Relaxed structures from a DFT study of interstitial O in amorphous InGaZnO4 of low density (5.24 g/cm³)

They can include metastable forms and reference structures, such as a clean host or a free molecule. Learned potentials proposed many of the starting structures, and made any amorphous part.

A periodic cell (Ga24In24O97Zn24), relaxed in r2SCAN:
169
Lattice="13.4954 0 0 0 13.4954 0 0 0 13.4954" pbc="T T T"
O 4.744 11.112 0.027
Zn 11.761 1.72 0.118
O 9.977 9.567 0.053
O 9.783 1.569 0.178
O 4.499 0.927 0.343
Ga 6.018 7.754 0.301
O 1.925 12.669 0.265
In 8.961 13.169 0.274
O 12.824 10.396 0.633
O 13.025 0.27 0.696
Ga 0.736 5.947 0.746
O 2.526 6.302 0.731
O 2.055 9.568 0.725
Zn 8.498 2.791 0.828
O 6.069 5.95 0.769
Zn 3.031 11.184 0.906
O 0.629 4.115 1
O 10.689 12.302 1.023
Ga 11.08 10.531 1.098
In 5.83 12.486 1.111
Zn 2.151 2.889 1.219
Zn 8.904 8.346 1.201
O 4.663 8.041 1.549
Zn 0.424 9.15 1.591
O 3.773 3.688 1.685
O 7.864 12.157 1.673
In 4.234 5.696 1.832
O 13.402 7.129 1.877
Zn 1.15 13.415 1.941
O 11.845 2.098 2.133
O 10.241 7.532 2.307
In 4.535 1.901 2.441
In 11.681 13.489 2.392
Zn 13.104 3.499 2.453
O 2.162 1.439 2.637
Zn 11.622 6.348 2.636
O 8.797 3.192 2.657
O 3.126 11.74 2.838
O 5.452 0.115 2.869
O 6.011 10.827 2.892
O 11.477 4.493 2.993
O 8.42 9.303 2.986
O 11.188 10.241 2.977
O 6.031 3.203 3.114
Zn 4.93 9.193 3.05
Ga 7.868 11.032 3.112
O 13.311 12.525 3.234
Ga 10.461 2.698 3.264
O 10.092 0.777 3.479
Ga 10.091 8.843 3.582
O 0.398 9.52 3.563
O 3.464 10.54 3.709
O 4.323 5.821 3.85
Zn 0.515 7.422 3.843
Ga 12.731 10.892 3.87
Ga 7.576 2.855 3.993
In 4.963 12.11 4.212
O 0.358 3.507 4.269
O 12.468 6.537 4.543
O 2.213 7.763 4.473
O 8.904 11.798 4.455
In 1.85 2.196 4.575
Ga 8.925 0.127 4.726
O 3.898 2.53 4.733
Zn 2.024 9.664 4.703
In 5.159 4.234 4.798
O 5.108 8.546 4.915
In 12.117 4.407 5.049
O 7.661 1.377 5.091
O 10.498 3.074 5.09
O 10.348 8.42 5.321
O 7.172 4.027 5.429
In 3.791 7.012 5.507
O 12.225 11.097 5.622
O 6.375 11.162 5.624
Zn 10.379 11.607 5.877
Ga 6.223 9.385 6.047
O 4.348 12.977 6.009
O 2.078 1.04 6.302
Zn 4.208 1.407 6.28
In 11.899 7.305 6.406
O 2.066 10.631 6.4
O 9.874 13.475 6.363
O 4.622 5.361 6.541
Zn 10.468 1.867 6.626
O 7.589 8.387 6.799
Ga 9.344 8.829 6.806
Zn 2.508 12.56 6.813
O 13.491 8.494 6.922
O 12.028 5.254 6.959
O 12.264 2.284 7.128
In 7.31 2.949 7.153
In 0.045 10.662 7.221
O 3.004 7.798 7.341
O 9.641 10.547 7.346
In 5.715 11.965 7.432
O 5.402 2.101 7.607
In 0.558 1.339 7.73
O 1.021 3.479 7.824
O 5.51 9.73 7.803
O 10.526 7.883 7.882
O 0.802 12.657 7.894
O 8.938 2.049 8.021
Ga 12.729 3.899 7.958
Ga 1.298 7.809 8.016
In 3.42 9.77 7.983
Zn 8.791 13.493 8.035
Ga 5.117 5.299 8.296
O 3.765 11.883 8.38
O 6.942 13.163 8.488
O 6.832 4.557 8.569
Zn 6.811 8.07 8.589
O 12.344 10.939 8.888
Zn 1.892 4.66 9.007
O 0.823 6.363 9.018
O 1.566 9.425 9.002
Ga 10.525 10.819 8.96
O 5.398 6.934 9.159
O 3.802 4.508 9.299
O 9.956 12.53 9.261
In 5.639 1.19 9.44
O 8.384 7.184 9.533
O 13.366 1.099 9.68
O 12.194 3.841 9.708
Ga 10.131 7.818 9.678
Ga 7.813 5.438 9.918
In 0.117 12.486 9.935
Zn 8.88 2.423 10.05
O 9.914 9.57 10.243
Ga 3.65 12.136 10.229
O 9.211 4.326 10.275
Zn 10.9 5.055 10.36
Ga 12.153 2.15 10.528
O 11.483 6.851 10.516
O 10.451 1.458 10.67
O 7.189 1.731 10.675
O 3.578 10.334 10.738
O 5.186 13.034 10.708
O 2.263 13.204 10.709
Ga 1.8 9.705 10.846
In 0.126 6.752 10.921
Ga 10.434 13.12 10.927
Ga 3.563 3.815 11.041
O 1.743 4.207 10.967
Zn 5.147 6.596 11.018
O 4.309 2.114 11.092
O 6.902 10.502 11.163
Zn 7.026 12.438 11.243
O 0.663 10.999 11.334
O 6.95 5.794 11.49
O 12.135 12.771 11.484
O 1.627 8.054 11.634
Zn 5.2 10.093 11.94
O 9.099 12.209 11.864
In 8.698 9.985 12
O 4.503 4.977 12.1
O 12.533 2.784 12.218
O 4.862 8.084 12.29
In 5.956 1.642 12.435
Ga 0.636 3.694 12.398
In 2.871 0.649 12.47
O 13.487 5.59 12.569
Ga 6.223 4.804 12.842
O 1.857 2.361 12.914
In 13.438 12.044 13.033
O 6.967 13.42 13.01
In 3.037 8.075 13.343
O 6.923 3.223 13.376
O 7.563 8.54 13.393

A periodic cell (Ga24In24O97Zn24), relaxed in HSE06:
169
Lattice="13.4954 0 0 0 13.4954 0 0 0 13.4954" pbc="T T T"
O 9.979 9.563 0.047
Zn 11.751 1.734 0.106
O 4.752 11.139 0.06
O 9.771 1.561 0.184
O 4.505 0.949 0.325
Ga 6.021 7.743 0.304
O 1.912 12.672 0.278
In 8.956 13.169 0.278
O 12.814 10.405 0.602
O 12.991 0.255 0.677
Ga 0.752 5.94 0.734
O 2.538 6.311 0.745
O 2.069 9.567 0.729
Zn 8.501 2.807 0.829
O 6.051 5.939 0.764
Zn 3.028 11.194 0.927
O 0.63 4.12 1.001
Ga 11.079 10.529 1.092
O 10.649 12.286 1.067
In 5.83 12.517 1.117
Zn 2.158 2.905 1.221
Zn 8.911 8.331 1.191
O 4.683 8.039 1.558
Zn 0.42 9.168 1.569
O 3.781 3.695 1.691
O 7.846 12.228 1.709
In 4.238 5.699 1.843
O 13.407 7.124 1.852
Zn 1.118 13.45 1.926
O 11.841 2.101 2.121
O 10.213 7.501 2.321
In 11.669 0 2.379
In 4.533 1.917 2.438
Zn 13.108 3.491 2.456
Zn 11.627 6.349 2.618
O 2.142 1.459 2.651
O 8.799 3.184 2.665
O 5.391 0.118 2.86
O 6.027 10.841 2.91
O 3.145 11.697 2.88
O 11.486 4.495 2.985
O 8.439 9.328 2.958
O 11.207 10.199 2.96
O 6.025 3.198 3.129
Zn 4.965 9.195 3.059
Ga 7.878 11.049 3.103
O 13.284 12.524 3.214
Ga 10.467 2.703 3.266
O 10.126 0.786 3.503
O 0.405 9.528 3.544
Ga 10.086 8.828 3.576
O 3.483 10.526 3.718
Zn 0.514 7.427 3.816
O 4.317 5.811 3.852
Ga 12.729 10.889 3.854
Ga 7.573 2.844 3.996
In 4.97 12.116 4.216
O 0.359 3.505 4.277
O 8.914 11.798 4.449
O 12.468 6.548 4.539
O 2.195 7.748 4.501
In 1.854 2.208 4.585
Ga 8.936 0.123 4.714
Zn 2.026 9.656 4.689
O 3.888 2.554 4.754
In 5.162 4.239 4.801
O 5.131 8.518 4.919
O 7.657 1.35 5.049
In 12.126 4.426 5.028
O 10.523 3.091 5.085
O 10.339 8.405 5.316
O 7.162 4.003 5.439
In 3.79 7.012 5.501
O 12.23 11.096 5.605
O 6.354 11.162 5.631
Zn 10.382 11.612 5.88
O 4.335 12.978 6.005
Ga 6.213 9.388 6.054
O 2.059 1.05 6.3
Zn 4.21 1.412 6.286
In 11.902 7.301 6.401
O 2.036 10.629 6.396
O 9.871 13.477 6.358
O 4.643 5.382 6.533
Zn 10.465 1.871 6.611
O 7.589 8.413 6.814
Ga 9.351 8.815 6.804
Zn 2.492 12.563 6.808
O 12.054 5.251 6.936
O 13.465 8.494 6.972
O 12.26 2.262 7.142
In 7.296 2.98 7.183
In 0.026 10.668 7.208
O 2.985 7.802 7.325
O 9.674 10.524 7.342
In 5.685 11.96 7.426
O 5.411 2.101 7.62
In 0.552 1.339 7.732
O 1.004 3.472 7.836
O 5.474 9.742 7.785
Ga 12.713 3.884 7.943
O 10.519 7.85 7.874
In 3.396 9.773 7.944
O 0.786 12.66 7.891
Zn 8.782 -0.001 8.023
O 8.921 2.059 8.011
Ga 1.297 7.812 8.034
Ga 5.112 5.317 8.292
O 3.747 11.871 8.38
O 6.925 13.162 8.435
O 6.831 4.58 8.577
Zn 6.825 8.049 8.587
O 12.341 10.95 8.874
Zn 1.87 4.654 9.027
O 1.599 9.415 9.021
Ga 10.525 10.818 8.961
O 0.835 6.384 9.064
O 5.398 6.942 9.162
O 3.796 4.517 9.274
O 9.927 12.513 9.271
In 5.666 1.172 9.433
O 8.398 7.175 9.54
O 13.367 1.089 9.676
O 12.166 3.823 9.685
Ga 10.14 7.813 9.673
Ga 7.82 5.44 9.933
In 0.108 12.485 9.923
Zn 8.893 2.424 10.05
O 9.921 9.561 10.239
Ga 3.654 12.141 10.228
O 9.212 4.329 10.296
Zn 10.911 5.044 10.389
Ga 12.156 2.143 10.516
O 11.483 6.853 10.534
O 10.461 1.444 10.668
O 7.201 1.712 10.668
O 5.207 13.017 10.673
O 2.287 13.215 10.73
O 3.578 10.363 10.791
In 0.112 6.802 10.941
Ga 1.814 9.722 10.857
Ga 10.431 13.11 10.925
Ga 3.597 3.801 11.002
O 1.773 4.135 10.962
Zn 5.155 6.607 11.024
O 4.347 2.112 11.073
O 6.915 10.496 11.204
O 0.673 11.022 11.318
Zn 7.024 12.427 11.269
O 6.955 5.802 11.497
O 12.131 12.751 11.468
O 1.605 8.086 11.665
O 9.112 12.202 11.885
In 8.713 9.975 11.998
Zn 5.199 10.106 11.974
O 4.518 4.965 12.07
O 12.537 2.791 12.201
O 4.853 8.085 12.309
In 5.966 1.645 12.421
Ga 0.653 3.673 12.387
In 2.869 0.645 12.487
O 0.044 5.584 12.545
Ga 6.22 4.803 12.836
O 1.829 2.323 12.944
In 13.44 12.048 13.016
O 6.966 13.429 13.014
O 6.93 3.225 13.354
In 3.041 8.077 13.36
O 7.568 8.511 13.386

A periodic cell (Ga24In24O97Zn24, charge -1, net moment 1 μB), relaxed in r2SCAN:
169
Lattice="13.4954 0 0 0 13.4954 0 0 0 13.4954" pbc="T T T"
O 9.713 1.524 0.13
Zn 11.691 1.676 0.06
O 4.699 11.017 0.198
In 8.904 13.104 0.16
O 4.549 0.893 0.302
Ga 6.038 7.761 0.332
O 2.002 12.613 0.438
O 12.826 10.397 0.624
O 13.011 0.262 0.658
Ga 0.726 5.992 0.726
O 2.524 6.319 0.737
O 2.022 9.572 0.703
O 6.082 5.942 0.774
Zn 8.445 2.711 0.861
O 0.566 4.158 0.979
O 10.611 12.295 1.036
Zn 8.962 8.338 1.145
Ga 11.083 10.544 1.066
In 5.823 12.492 1.062
Zn 2.128 3.031 1.225
Zn 3.053 11.089 1.262
O 4.682 8.044 1.584
Zn 0.397 9.118 1.573
O 3.783 3.743 1.698
O 7.82 12.384 1.774
Zn 1.087 0.054 1.911
In 4.243 5.766 1.877
O 13.407 7.14 1.888
O 11.748 2.106 2.073
In 4.45 1.839 2.297
O 10.283 7.546 2.286
Zn 12.976 3.532 2.382
In 11.656 13.476 2.358
O 2.172 1.522 2.598
O 8.7 3.07 2.708
Zn 11.66 6.368 2.662
O 5.089 13.457 2.797
O 8.521 9.386 2.855
O 11.37 4.509 3.007
O 11.257 10.263 2.954
O 6.095 10.824 3.001
Zn 4.89 9.279 3.056
Ga 7.918 11.085 3.087
O 13.324 12.551 3.189
Ga 10.405 2.667 3.298
O 5.884 2.975 3.25
O 3.413 10.793 3.259
O 10.14 0.742 3.542
Ga 10.139 8.88 3.546
O 0.467 9.532 3.533
Ga 12.806 10.904 3.848
O 4.534 5.858 3.88
Zn 0.596 7.471 3.908
Ga 7.484 2.692 4.041
O 0.312 3.573 4.154
O 2.37 7.809 4.308
In 4.873 12.026 4.259
Zn 2.252 9.762 4.448
O 12.541 6.542 4.535
O 8.951 11.718 4.497
In 1.73 2.206 4.551
Ga 8.993 0.04 4.771
In 5.096 4.17 4.874
In 12.102 4.402 5.033
O 5.074 8.764 4.984
O 7.676 1.226 5.135
O 3.655 2.701 5.105
O 10.51 3.035 5.121
O 10.398 8.427 5.28
O 7.111 3.862 5.477
In 3.897 7.081 5.48
O 12.337 11.068 5.612
O 6.251 11.344 5.817
Zn 10.502 11.555 5.891
O 4.225 13.116 5.936
O 1.665 0.792 6.005
Ga 6.224 9.547 6.178
O 2.167 10.595 6.267
In 11.934 7.291 6.4
O 9.976 13.405 6.377
Zn 3.889 1.478 6.534
Zn 10.573 1.791 6.649
O 4.609 5.372 6.578
O 7.611 8.43 6.724
Zn 2.468 12.531 6.693
Ga 9.364 8.816 6.76
O 12.076 5.23 6.947
O 0.062 8.433 6.918
O 12.359 2.231 7.115
In 7.372 2.724 7.157
In 0.162 10.598 7.205
O 3.067 7.797 7.287
O 9.762 10.499 7.343
In 5.737 12.584 7.431
O 5.702 1.467 7.524
In 0.713 1.292 7.787
O 1.084 3.466 7.786
O 10.506 7.809 7.833
Ga 12.78 3.844 7.917
O 5.549 9.502 7.923
In 3.521 9.81 7.877
O 9.03 1.91 8.033
Ga 1.398 7.789 8
O 0.898 12.539 7.964
Zn 8.954 13.335 8.088
Ga 5.122 5.207 8.31
O 3.853 11.912 8.326
O 3.094 1.437 8.389
O 6.804 4.382 8.532
Zn 6.771 8.027 8.545
O 7.287 12.695 8.752
O 1.69 9.428 8.949
O 12.466 10.747 8.905
Zn 1.953 4.59 9.002
O 0.951 6.335 9.011
Ga 10.646 10.708 8.962
O 5.443 6.778 9.208
O 10.281 12.478 9.226
O 3.883 4.202 9.304
In 5.07 1.637 9.504
O 8.349 7.077 9.47
Ga 10.094 7.73 9.628
O 13.337 1.038 9.66
O 12.227 3.8 9.668
Ga 7.776 5.325 9.874
In 0.121 12.411 9.941
Zn 8.796 2.325 10.029
O 9.208 4.24 10.199
O 9.899 9.485 10.203
Ga 3.631 12.195 10.166
Zn 10.886 4.993 10.274
O 11.496 6.783 10.43
O 6.935 1.963 10.497
Ga 12.128 2.11 10.483
O 5.105 13.227 10.565
O 10.421 1.411 10.682
Zn 6.96 12.402 10.698
Ga 1.875 9.696 10.806
O 3.611 10.416 10.775
O 2.216 13.149 10.823
In 0.161 6.719 10.877
Ga 10.539 13.063 10.93
O 1.695 4.285 11
Zn 5.237 6.639 11.078
Ga 3.488 3.9 11.181
O 6.861 10.526 11.203
O 4.157 2.195 11.339
O 0.676 10.916 11.34
O 6.975 5.676 11.49
O 12.228 12.763 11.538
O 1.685 8.03 11.583
O 9.195 12.144 11.794
In 8.688 10.002 11.947
Zn 5.176 10.171 12.017
O 4.482 5.064 12.147
O 12.482 2.772 12.185
In 6.009 1.539 12.348
O 4.887 8.11 12.321
Ga 0.561 3.702 12.414
In 2.835 0.64 12.545
O 13.445 5.627 12.565
O 6.946 13.265 12.828
Ga 6.207 4.756 12.871
O 1.789 2.367 12.96
In 0.068 11.996 13.047
In 3.044 8.097 13.335
O 6.854 3.146 13.418
O 7.588 8.506 13.367
O 9.992 9.586 13.493

A periodic cell (Ga24In24O97Zn24, charge -1, net moment 1 μB), relaxed in HSE06:
169
Lattice="13.4954 0 0 0 13.4954 0 0 0 13.4954" pbc="T T T"
O 9.991 9.587 0.007
O 9.717 1.522 0.139
Zn 11.696 1.69 0.055
O 4.722 11.032 0.214
In 8.912 13.11 0.182
O 4.541 0.916 0.283
Ga 6.038 7.755 0.334
O 1.991 12.615 0.433
O 12.82 10.407 0.6
O 13.003 0.258 0.656
Ga 0.741 5.98 0.715
O 2.534 6.319 0.743
O 2.041 9.562 0.71
O 6.073 5.937 0.771
Zn 8.462 2.734 0.854
O 0.577 4.153 0.977
Zn 8.957 8.336 1.149
Ga 11.085 10.547 1.068
O 10.608 12.293 1.063
In 5.851 12.489 1.071
Zn 2.141 3.029 1.224
Zn 3.06 11.094 1.247
O 4.691 8.034 1.586
Zn 0.396 9.133 1.553
O 3.802 3.738 1.681
O 7.836 12.363 1.779
Zn 1.087 0.061 1.907
In 4.249 5.755 1.872
O 13.415 7.135 1.864
O 11.747 2.109 2.071
In 4.46 1.837 2.265
O 10.264 7.523 2.295
Zn 12.986 3.525 2.385
In 11.66 13.489 2.354
O 2.182 1.527 2.616
Zn 11.666 6.369 2.645
O 8.698 3.067 2.713
O 5.079 13.454 2.773
O 8.524 9.378 2.867
O 11.262 10.231 2.945
O 11.384 4.512 2.996
O 6.104 10.827 3.01
Zn 4.902 9.279 3.054
Ga 7.925 11.075 3.094
O 13.307 12.549 3.182
Ga 10.408 2.671 3.296
O 5.862 2.949 3.276
O 3.425 10.797 3.267
O 10.162 0.747 3.55
Ga 10.136 8.858 3.547
O 0.464 9.544 3.515
Ga 12.796 10.903 3.839
O 4.488 5.836 3.872
Zn 0.591 7.481 3.878
Ga 7.476 2.686 4.04
O 0.309 3.553 4.165
In 4.875 12.034 4.241
O 2.354 7.813 4.329
Zn 2.245 9.766 4.439
O 12.543 6.551 4.535
O 8.956 11.722 4.493
In 1.752 2.223 4.562
Ga 9 0.041 4.757
In 5.095 4.18 4.874
In 12.109 4.416 5.011
O 5.085 8.725 4.971
O 7.679 1.216 5.107
O 10.528 3.052 5.109
O 3.633 2.76 5.166
O 10.394 8.408 5.282
O 7.101 3.851 5.477
In 3.882 7.077 5.472
O 12.334 11.072 5.601
O 6.228 11.321 5.797
Zn 10.493 11.558 5.897
O 4.225 13.106 5.93
O 1.671 0.816 6.017
Ga 6.212 9.527 6.16
O 2.14 10.597 6.27
In 11.936 7.285 6.399
O 9.965 13.409 6.371
Zn 3.925 1.479 6.529
Zn 10.559 1.8 6.631
O 4.654 5.413 6.562
O 7.613 8.447 6.732
Zn 2.452 12.536 6.681
Ga 9.371 8.798 6.763
O 12.084 5.225 6.922
O 0.029 8.444 6.963
O 12.339 2.215 7.132
In 7.356 2.759 7.175
In 0.139 10.611 7.197
O 3.033 7.795 7.273
O 9.784 10.475 7.343
In 5.71 12.531 7.407
O 5.71 1.484 7.529
In 0.688 1.3 7.775
O 1.052 3.464 7.804
O 10.506 7.786 7.834
In 3.495 9.801 7.85
Ga 12.753 3.835 7.908
O 5.517 9.505 7.893
O 9.007 1.926 8.022
Ga 1.381 7.799 8.02
O 0.883 12.547 7.957
Zn 8.936 13.353 8.077
Ga 5.119 5.235 8.305
O 3.842 11.893 8.327
O 3.119 1.417 8.423
O 6.797 4.399 8.546
Zn 6.765 8.038 8.534
O 7.254 12.692 8.704
O 12.456 10.784 8.895
Zn 1.913 4.602 9.018
O 1.707 9.425 8.968
Ga 10.64 10.714 8.966
O 0.929 6.366 9.054
O 5.454 6.795 9.211
O 10.217 12.462 9.248
O 3.855 4.275 9.278
In 5.137 1.551 9.514
O 8.358 7.086 9.469
Ga 10.096 7.735 9.63
O 13.342 1.034 9.652
O 12.192 3.788 9.653
Ga 7.778 5.345 9.879
In 0.125 12.42 9.934
Zn 8.818 2.339 10.031
O 9.201 4.256 10.217
O 9.91 9.486 10.21
Ga 3.628 12.176 10.167
Zn 10.891 4.989 10.311
O 6.972 1.895 10.51
Ga 12.137 2.106 10.476
O 11.483 6.793 10.461
Zn 6.957 12.364 10.642
O 5.117 13.179 10.566
O 10.435 1.404 10.679
Ga 1.875 9.708 10.82
O 3.607 10.42 10.811
O 2.239 13.151 10.832
In 0.13 6.771 10.901
Ga 10.534 13.061 10.935
O 1.725 4.224 11
Ga 3.527 3.892 11.126
Zn 5.239 6.642 11.078
O 6.884 10.521 11.22
O 4.209 2.194 11.299
O 0.682 10.941 11.332
O 6.984 5.694 11.494
O 12.229 12.76 11.522
O 1.653 8.057 11.612
O 9.211 12.145 11.831
In 8.708 10.011 11.957
Zn 5.187 10.172 12.034
O 4.5 5.048 12.12
O 12.5 2.773 12.172
O 4.877 8.108 12.333
In 6.027 1.548 12.361
Ga 0.589 3.68 12.404
In 2.841 0.636 12.543
O 13.486 5.617 12.547
Ga 6.212 4.764 12.862
O 6.956 13.302 12.891
O 1.785 2.333 12.978
In 0.06 12.009 13.038
In 3.046 8.089 13.345
O 6.873 3.161 13.398
O 7.583 8.502 13.371

A periodic cell (Ga24In24O97Zn24, charge -2), relaxed in r2SCAN:
169
Lattice="13.4954 0 0 0 13.4954 0 0 0 13.4954" pbc="T T T"
O 9.716 1.522 0.148
Zn 11.694 1.675 0.063
O 4.71 11.021 0.214
In 8.898 13.108 0.162
O 4.558 0.91 0.295
Ga 6.044 7.76 0.333
O 2.005 12.608 0.439
O 12.833 10.404 0.62
O 12.996 0.242 0.653
Ga 0.721 5.999 0.734
O 2.52 6.324 0.748
O 2.028 9.573 0.703
O 6.1 5.94 0.784
Zn 8.429 2.704 0.865
O 0.564 4.165 0.983
In 5.801 12.551 1.021
Zn 8.976 8.325 1.136
Ga 11.088 10.535 1.062
O 10.577 12.273 1.077
Zn 2.12 3.022 1.224
Zn 3.061 11.088 1.272
O 4.688 8.036 1.586
Zn 0.403 9.127 1.578
O 3.776 3.738 1.692
O 7.785 12.393 1.758
Zn 1.08 0.044 1.903
In 4.249 5.757 1.873
O 13.405 7.148 1.897
O 11.766 2.101 2.079
In 4.43 1.844 2.344
O 10.268 7.517 2.3
Zn 12.989 3.53 2.397
In 11.656 13.467 2.357
O 2.149 1.516 2.59
O 8.714 3.067 2.709
Zn 11.667 6.363 2.686
O 8.541 9.4 2.826
O 5.066 13.449 2.788
O 11.283 10.228 2.945
O 11.38 4.502 3.026
O 6.104 10.804 3.036
Zn 4.893 9.271 3.063
Ga 7.917 11.094 3.073
O 5.911 2.994 3.212
O 13.323 12.539 3.182
Ga 10.419 2.661 3.305
O 3.422 10.778 3.256
O 10.149 0.739 3.54
Ga 10.14 8.873 3.541
O 0.483 9.531 3.537
O 4.541 5.844 3.879
Zn 0.607 7.474 3.915
Ga 12.813 10.895 3.852
Ga 7.489 2.679 4.038
O 0.339 3.587 4.157
O 2.384 7.808 4.305
In 4.878 12.02 4.263
O 12.561 6.534 4.545
Zn 2.263 9.766 4.466
O 8.974 11.715 4.473
In 1.706 2.162 4.564
Ga 9.001 0.036 4.769
In 5.095 4.145 4.866
O 3.681 2.633 4.997
O 5.084 8.75 4.991
O 7.66 1.195 5.1
O 10.535 3.007 5.132
In 12.123 4.379 5.054
O 10.406 8.418 5.275
O 7.108 3.837 5.48
In 3.903 7.069 5.48
O 12.34 11.059 5.612
O 6.268 11.345 5.831
Zn 10.512 11.56 5.893
O 4.222 13.109 5.916
O 1.585 0.757 5.995
Ga 6.237 9.549 6.178
O 2.184 10.597 6.27
In 11.944 7.286 6.406
O 9.974 13.402 6.38
Zn 3.898 1.507 6.536
O 4.599 5.348 6.574
Zn 10.639 1.764 6.677
O 7.627 8.421 6.705
Ga 9.375 8.818 6.753
Zn 2.5 12.57 6.756
O 0.065 8.444 6.913
O 12.044 5.228 6.956
O 12.416 2.219 7.138
In 7.368 2.728 7.187
In 0.183 10.62 7.209
O 3.063 7.775 7.287
O 9.757 10.503 7.336
In 5.729 12.626 7.415
O 5.736 1.453 7.504
O 1.086 3.563 7.774
O 10.517 7.821 7.836
In 0.952 1.376 7.901
Ga 12.774 3.838 7.922
O 5.559 9.458 7.915
In 3.533 9.794 7.861
O 9.042 1.907 8.032
Ga 1.393 7.798 8.003
O 0.936 12.507 8.002
Zn 8.937 13.34 8.091
O 3.114 1.354 8.312
Ga 5.123 5.231 8.311
O 3.894 11.853 8.334
O 6.814 4.424 8.507
Zn 6.793 8.023 8.537
O 7.281 12.667 8.75
O 12.456 10.751 8.894
Zn 1.971 4.632 9.009
O 0.933 6.359 9.023
O 1.705 9.422 8.953
Ga 10.641 10.712 8.956
O 5.455 6.797 9.213
O 10.263 12.477 9.231
In 4.874 1.626 9.441
O 3.881 4.304 9.354
O 8.359 7.076 9.469
Ga 10.1 7.733 9.63
O 13.37 1.067 9.675
O 12.219 3.807 9.676
Ga 7.772 5.328 9.875
In 0.119 12.427 9.935
Zn 8.745 2.31 10.024
Ga 3.598 12.204 10.144
O 9.19 4.226 10.213
O 9.893 9.488 10.2
Zn 10.868 4.983 10.28
O 6.845 1.988 10.406
O 11.482 6.775 10.442
Ga 12.121 2.11 10.475
O 5.055 13.243 10.596
O 10.404 1.414 10.676
Zn 6.896 12.409 10.673
Ga 1.868 9.695 10.809
O 3.592 10.43 10.806
In 0.156 6.713 10.891
O 2.184 13.124 10.857
Ga 10.538 13.067 10.93
O 1.68 4.317 11.03
Zn 5.234 6.643 11.077
Ga 3.479 3.942 11.201
O 6.858 10.543 11.223
O 0.634 10.888 11.326
O 4.102 2.222 11.351
O 6.971 5.684 11.49
O 12.234 12.787 11.533
O 1.686 8.026 11.592
O 9.241 12.125 11.83
In 8.692 10.011 11.95
Zn 5.163 10.185 12.021
O 12.457 2.783 12.185
O 4.48 5.088 12.184
In 5.986 1.549 12.273
O 4.892 8.115 12.326
Ga 0.541 3.703 12.425
In 2.836 0.649 12.543
O 13.415 5.639 12.586
O 6.956 13.295 12.789
Ga 6.215 4.757 12.874
O 1.739 2.342 12.976
In 0.083 11.993 13.028
In 3.045 8.095 13.334
O 6.868 3.136 13.373
O 7.596 8.499 13.364
O 10.013 9.562 13.482
